Relaxed crystal structures

SnGeSi2 (P63mc), relaxed in r2SCAN:
{"group": "P6_3mc", "cell": {"a": 4.085, "c": 13.388}, "sites": [["Sn", "2b", "1/3", "2/3", 0], ["Ge", "2b", "1/3", "2/3", 0.1988], ["Si", "2a", 0, 0, 0.2544], ["Si", "2a", 0, 0, 0.4291]]}

SnGeSi2 (P-3), relaxed in r2SCAN:
{"group": "P-3", "cell": {"a": 7.757, "c": 37.201}, "sites": [["Si", "6g", 0.1683, 0.3334, 0.0104], ["Si", "2d", "2/3", "1/3", 0.0105], ["Si", "6g", 0.169, 0.3333, 0.0738], ["Si", "2d", "2/3", "1/3", 0.074], ["Si", "6g", 0.4969, -0.0004, 0.0946], ["Si", "2c", 0, 0, 0.0946], ["Si", "6g", 0.4938, -0.0003, 0.1581], ["Si", "2c", 0, 0, 0.1581], ["Si", "6g", 0.3332, 0.1746, 0.1787], ["Si", "2d", "1/3", "2/3", 0.1792], ["Ge", "6g", 0.3465, 0.194, 0.2432], ["Ge", "2d", "1/3", "2/3", 0.2442], ["Ge", "6g", 0.1388, 0.3289, 0.267], ["Ge", "2d", "2/3", "1/3", 0.2753], ["Sn", "6g", 0.0124, 0.3343, 0.335], ["Sn", "6g", 0.6657, 0.0074, 0.3649], ["Sn", "6g", 0.6502, 0.0068, 0.4414], ["Sn", "2c", 0, 0, 0.4623], ["Ge", "2d", "1/3", "2/3", 0.4642], ["Ge", "2d", "2/3", "1/3", 0.4689]]}

SnGeSi2 (Cmcm), relaxed in r2SCAN:
{"group": "Cmcm", "cell": {"a": 3.903, "b": 236.676, "c": 3.908}, "sites": [["Si", "4c", 0, 0.0028, 0.25], ["Si", "4c", 0, 0.5085, 0.25], ["Si", "4c", 0, 0.4858, 0.25], ["Si", "4c", 0, 0.9801, 0.25], ["Si", "4c", 0, 0.0256, 0.25], ["Si", "4c", 0, 0.5313, 0.25], ["Si", "4c", 0, 0.463, 0.25], ["Si", "4c", 0, 0.9573, 0.25], ["Si", "4c", 0, 0.0484, 0.25], ["Si", "4c", 0, 0.554, 0.25], ["Si", "4c", 0, 0.4403, 0.25], ["Si", "4c", 0, 0.9346, 0.25], ["Si", "4c", 0, 0.0711, 0.25], ["Si", "4c", 0, 0.5768, 0.25], ["Si", "4c", 0, 0.4175, 0.25], ["Si", "4c", 0, 0.9118, 0.25], ["Si", "4c", 0, 0.0939, 0.25], ["Si", "4c", 0, 0.5996, 0.25], ["Si", "4c", 0, 0.3948, 0.25], ["Si", "4c", 0, 0.8891, 0.25], ["Ge", "4c", 0, 0.1168, 0.25], ["Ge", "4c", 0, 0.6229, 0.25], ["Ge", "4c", 0, 0.371, 0.25], ["Ge", "4c", 0, 0.8649, 0.25], ["Ge", "4c", 0, 0.1412, 0.25], ["Ge", "4c", 0, 0.6473, 0.25], ["Ge", "4c", 0, 0.3466, 0.25], ["Ge", "4c", 0, 0.8404, 0.25], ["Ge", "4c", 0, 0.1657, 0.25], ["Ge", "4c", 0, 0.6719, 0.25], ["Sn", "4c", 0, 0.3203, 0.25], ["Sn", "4c", 0, 0.1869, 0.25], ["Sn", "4c", 0, 0.3052, 0.25], ["Sn", "4c", 0, 0.2021, 0.25], ["Sn", "4c", 0, 0.2907, 0.25], ["Sn", "4c", 0, 0.2166, 0.25], ["Sn", "4c", 0, 0.2757, 0.25], ["Sn", "4c", 0, 0.2315, 0.25], ["Sn", "4c", 0, 0.2611, 0.25], ["Sn", "4c", 0, 0.2463, 0.25]]}

SnGeSi2 (P2/m), relaxed in r2SCAN:
{"group": "P2/m", "cell": {"a": 6.736, "b": 4.035, "c": 71.699, "beta": 89.7}, "sites": [["Si", "2m", 0.168, 0, 0.0052], ["Si", "2n", 0.668, 0.5, 0.0052], ["Si", "2m", 0.1668, 0, 0.0381], ["Si", "2n", 0.6668, 0.5, 0.0381], ["Si", "2m", 0.5028, 0, 0.0485], ["Si", "2n", 0.0029, 0.5, 0.0485], ["Si", "2m", 0.5015, 0, 0.0814], ["Si", "2n", 0.0016, 0.5, 0.0814], ["Si", "2m", 0.8377, 0, 0.0918], ["Si", "2n", 0.3376, 0.5, 0.0918], ["Si", "2m", 0.8364, 0, 0.1247], ["Si", "2n", 0.3363, 0.5, 0.1247], ["Si", "2m", 0.1723, 0, 0.1351], ["Si", "2n", 0.6727, 0.5, 0.1351], ["Si", "2m", 0.1709, 0, 0.1681], ["Si", "2n", 0.6714, 0.5, 0.168], ["Si", "2m", 0.5075, 0, 0.1783], ["Si", "2n", 0.0071, 0.5, 0.1785], ["Si", "2m", 0.5066, 0, 0.2111], ["Si", "2n", 0.0062, 0.5, 0.2114], ["Ge", "2m", 0.8416, 0, 0.2223], ["Ge", "2n", 0.3438, 0.5, 0.222], ["Ge", "2m", 0.839, 0, 0.2566], ["Ge", "2n", 0.3427, 0.5, 0.2563], ["Ge", "2m", 0.1775, 0, 0.2675], ["Ge", "2n", 0.6772, 0.5, 0.2686], ["Ge", "2m", 0.1743, 0, 0.3015], ["Ge", "2n", 0.672, 0.5, 0.3031], ["Ge", "2m", 0.5075, 0, 0.3145], ["Ge", "2n", 0.0119, 0.5, 0.3137], ["Sn", "2m", 0.3998, 0, 0.35], ["Sn", "2n", 0.1152, 0.5, 0.3495], ["Sn", "2m", 0.6179, 0, 0.3831], ["Sn", "2n", 0.8964, 0.5, 0.3828], ["Sn", "2m", 0.3945, 0, 0.4164], ["Sn", "2n", 0.1146, 0.5, 0.4162], ["Sn", "2m", 0.6126, 0, 0.4498], ["Sn", "2n", 0.8933, 0.5, 0.4497], ["Sn", "2m", 0.3911, 0, 0.4833], ["Sn", "2n", 0.1105, 0.5, 0.4832]]}

SnGeSi2 (P-1), relaxed in r2SCAN:
{"group": "P-1", "cell": {"a": 7.777, "b": 7.773, "c": 37.356, "alpha": 87.98, "beta": 94.13, "gamma": 120.02}, "sites": [["Si", "2i", 0.1704, 0.3336, 0.0108], ["Si", "2i", 0.6696, 0.3342, 0.0104], ["Si", "2i", 0.1695, 0.8316, 0.0102], ["Si", "2i", 0.6715, 0.834, 0.01], ["Si", "2i", 0.1925, 0.334, 0.0742], ["Si", "2i", 0.6911, 0.3347, 0.0737], ["Si", "2i", 0.1914, 0.8312, 0.0735], ["Si", "2i", 0.6942, 0.8347, 0.0733], ["Si", "2i", 0.0347, -0.0002, 0.0944], ["Si", "2i", 0.5327, 0.0001, 0.0934], ["Si", "2i", 0.0306, 0.4984, 0.0949], ["Si", "2i", 0.5334, 0.5032, 0.0947], ["Si", "2i", 0.0592, -0.0001, 0.1578], ["Si", "2i", 0.5549, 0.0003, 0.1565], ["Si", "2i", 0.0501, 0.4963, 0.1585], ["Si", "2i", 0.5555, 0.5061, 0.1583], ["Si", "2i", 0.4024, 0.1715, 0.1775], ["Si", "2i", 0.8927, 0.1587, 0.1781], ["Si", "2i", 0.3904, 0.6708, 0.1784], ["Si", "2i", 0.8958, 0.6684, 0.1793], ["Ge", "2i", 0.4326, 0.1788, 0.2417], ["Ge", "2i", 0.9121, 0.1508, 0.2426], ["Ge", "2i", 0.4061, 0.6746, 0.2429], ["Ge", "2i", 0.9175, 0.669, 0.244], ["Ge", "2i", 0.2585, 0.3349, 0.2622], ["Ge", "2i", 0.776, 0.3349, 0.2673], ["Ge", "2i", 0.2587, 0.8552, 0.2687], ["Ge", "2i", 0.7406, 0.8149, 0.2691], ["Sn", "2i", 0.9229, 0.3355, 0.3349], ["Ge", "2i", 0.287, 0.9683, 0.3326], ["Ge", "2i", 0.6556, 0.7019, 0.3332], ["Sn", "2i", 0.6133, -0.0166, 0.3633], ["Sn", "2i", 0.9687, 0.6882, 0.3635], ["Sn", "2i", 0.3025, 0.3351, 0.3334], ["Sn", "2i", 0.6436, -0.0019, 0.4388], ["Sn", "2i", 0.9875, 0.6716, 0.4389], ["Sn", "2i", 0.3053, 0.3312, 0.4231], ["Sn", "2i", 1.0031, 0.0168, 0.4621], ["Sn", "2i", 0.325, 0.6454, 0.463], ["Sn", "2i", 0.6384, 0.339, 0.4606]]}

SnGeSi2 (P-1), no spin, relaxed in r2SCAN:
{"group": "P-1", "cell": {"a": 7.774, "b": 7.774, "c": 37.457, "alpha": 87.83, "beta": 93.8, "gamma": 120}, "sites": [["Si", "2i", 0.1698, 0.333, 0.0108], ["Si", "2i", 0.6693, 0.3338, 0.0102], ["Si", "2i", 0.1691, 0.8317, 0.0102], ["Si", "2i", 0.6709, 0.8336, 0.0101], ["Si", "2i", 0.189, 0.331, 0.0739], ["Si", "2i", 0.6881, 0.332, 0.0733], ["Si", "2i", 0.1882, 0.8292, 0.0733], ["Si", "2i", 0.6907, 0.832, 0.0732], ["Si", "2i", 0.0301, -0.0035, 0.0943], ["Si", "2i", 0.5285, -0.0028, 0.0932], ["Si", "2i", 0.0268, 0.4956, 0.0945], ["Si", "2i", 0.529, 0.4991, 0.0943], ["Si", "2i", 0.0513, -0.0057, 0.1576], ["Si", "2i", 0.5477, -0.0046, 0.1561], ["Si", "2i", 0.044, 0.4918, 0.1578], ["Si", "2i", 0.5482, 0.4993, 0.1576], ["Si", "2i", 0.3937, 0.165, 0.1773], ["Si", "2i", 0.8848, 0.1544, 0.1774], ["Si", "2i", 0.3839, 0.6644, 0.1775], ["Si", "2i", 0.8871, 0.6611, 0.1787], ["Ge", "2i", 0.4182, 0.1668, 0.2415], ["Ge", "2i", 0.9032, 0.1467, 0.2417], ["Ge", "2i", 0.4001, 0.6645, 0.2418], ["Ge", "2i", 0.9059, 0.6589, 0.2432], ["Ge", "2i", 0.2472, 0.3262, 0.2623], ["Ge", "2i", 0.761, 0.3242, 0.267], ["Ge", "2i", 0.2467, 0.8384, 0.2671], ["Ge", "2i", 0.7347, 0.8119, 0.268], ["Sn", "2i", 0.8976, 0.3195, 0.3351], ["Sn", "2i", 0.2627, 0.9523, 0.3351], ["Sn", "2i", 0.636, 0.6902, 0.3367], ["Sn", "2i", 0.6062, -0.0106, 0.3702], ["Sn", "2i", 0.9458, 0.6498, 0.3705], ["Sn", "2i", 0.2663, 0.3221, 0.3333], ["Sn", "2i", 0.6281, 0.0004, 0.4454], ["Sn", "2i", 0.982, 0.6464, 0.4457], ["Sn", "2i", 0.3292, 0.3516, 0.4337], ["Sn", "2i", 0.993, 0.006, 0.4621], ["Ge", "2i", 0.3247, 0.6539, 0.4665], ["Ge", "2i", 0.6422, 0.3354, 0.4665]]}

SnGeSi2 (R32), relaxed in r2SCAN:
{"group": "R32", "cell": {"a": 7.784, "c": 114.758}, "sites": [["Si", "18f", 0.8332, 0.666, 0.0033], ["Si", "6c", 0, 0, 0.3368], ["Si", "18f", 0.8342, 0.6658, 0.0239], ["Si", "6c", 0, 0, 0.3574], ["Si", "18f", 0.4982, 0.0004, 0.0307], ["Si", "6c", 0, 0, 0.0303], ["Si", "18f", 0.4956, 0.0006, 0.0513], ["Si", "6c", 0, 0, 0.0508], ["Si", "18f", 0.1718, 0.3303, 0.0577], ["Si", "6c", 0, 0, 0.7248], ["Ge", "18f", 0.1773, 0.3271, 0.0787], ["Ge", "6c", 0, 0, 0.7458], ["Ge", "18f", 0.8141, 0.6654, 0.087], ["Ge", "6c", 0, 0, 0.4184], ["Ge", "6c", 0, 0, 0.4396], ["Sn", "18f", 0.6803, 0.6652, 0.109], ["Sn", "6c", 0, 0, 0.1196], ["Sn", "6c", 0, 0, 0.7865], ["Sn", "6c", 0, 0, 0.1442], ["Sn", "6c", 0, 0, 0.811], ["Sn", "18f", 0.9943, 0.6673, 0.1541], ["Ge", "6c", 0, 0, 0.4891]]}

SnGeSi2 (R32), no spin, relaxed in r2SCAN:
{"group": "R32", "cell": {"a": 7.799, "c": 112.981}, "sites": [["Si", "18f", 0.833, 0.6657, 0.0033], ["Si", "6c", 0, 0, 0.337], ["Si", "18f", 0.8338, 0.6655, 0.0242], ["Si", "6c", 0, 0, 0.3579], ["Si", "18f", 0.499, 0.0013, 0.0312], ["Si", "6c", 0, 0, 0.0307], ["Si", "18f", 0.4971, 0.0018, 0.0521], ["Si", "6c", 0, 0, 0.0515], ["Si", "18f", 0.1705, 0.3304, 0.0585], ["Si", "6c", 0, 0, 0.726], ["Ge", "18f", 0.1739, 0.3285, 0.0797], ["Ge", "6c", 0, 0, 0.7476], ["Ge", "18f", 0.8221, 0.6711, 0.0883], ["Ge", "6c", 0, 0, 0.4196], ["Sn", "6c", 0, 0, 0.4428], ["Sn", "18f", 0.7135, 0.6854, 0.111], ["Ge", "6c", 0, 0, 0.122], ["Sn", "6c", 0, 0, 0.7871], ["Ge", "6c", 0, 0, 0.1442], ["Sn", "6c", 0, 0, 0.8114], ["Sn", "18f", 0.9787, 0.6809, 0.1539], ["Sn", "6c", 0, 0, 0.4874]]}

SnGeSi2 (P21/m), relaxed in r2SCAN:
{"group": "P2_1/m", "cell": {"a": 7.711, "b": 7.768, "c": 26.585, "beta": 94.14}, "sites": [["Sn", "4f", 0.046, 0.0656, 0.3681], ["Sn", "4f", 0.0914, 0.0661, 0.5438], ["Sn", "4f", 0.3882, 0.5657, 0.3681], ["Sn", "4f", 0.4306, 0.566, 0.5439], ["Ge", "2e", 0.3754, 0.25, 0.0255], ["Ge", "2e", 0.628, 0.25, 0.9746], ["Ge", "2e", 0.663, 0.25, 0.1755], ["Ge", "2e", 0.8262, 0.25, 0.8134], ["Ge", "4f", 0.1401, 0.5024, 0.7178], ["Ge", "4f", 0.4688, 0.0008, 0.7177], ["Si", "2e", 0.0806, 0.25, 0.7657], ["Si", "2e", 0.111, 0.25, 0.9724], ["Si", "2e", 0.1694, 0.25, 0.1863], ["Si", "2e", 0.3259, 0.25, 0.8239], ["Si", "2e", 0.4416, 0.25, 0.2343], ["Si", "2e", 0.545, 0.25, 0.7681], ["Si", "2e", 0.8902, 0.25, 0.0278], ["Si", "2e", 0.9163, 0.25, 0.2318], ["Si", "4f", 0.0982, 0.5003, 0.9217], ["Si", "4f", 0.1586, 0.0028, 0.1332], ["Si", "4f", 0.3436, 0.0034, 0.8746], ["Si", "4f", 0.388, 0.5007, 0.0783]]}
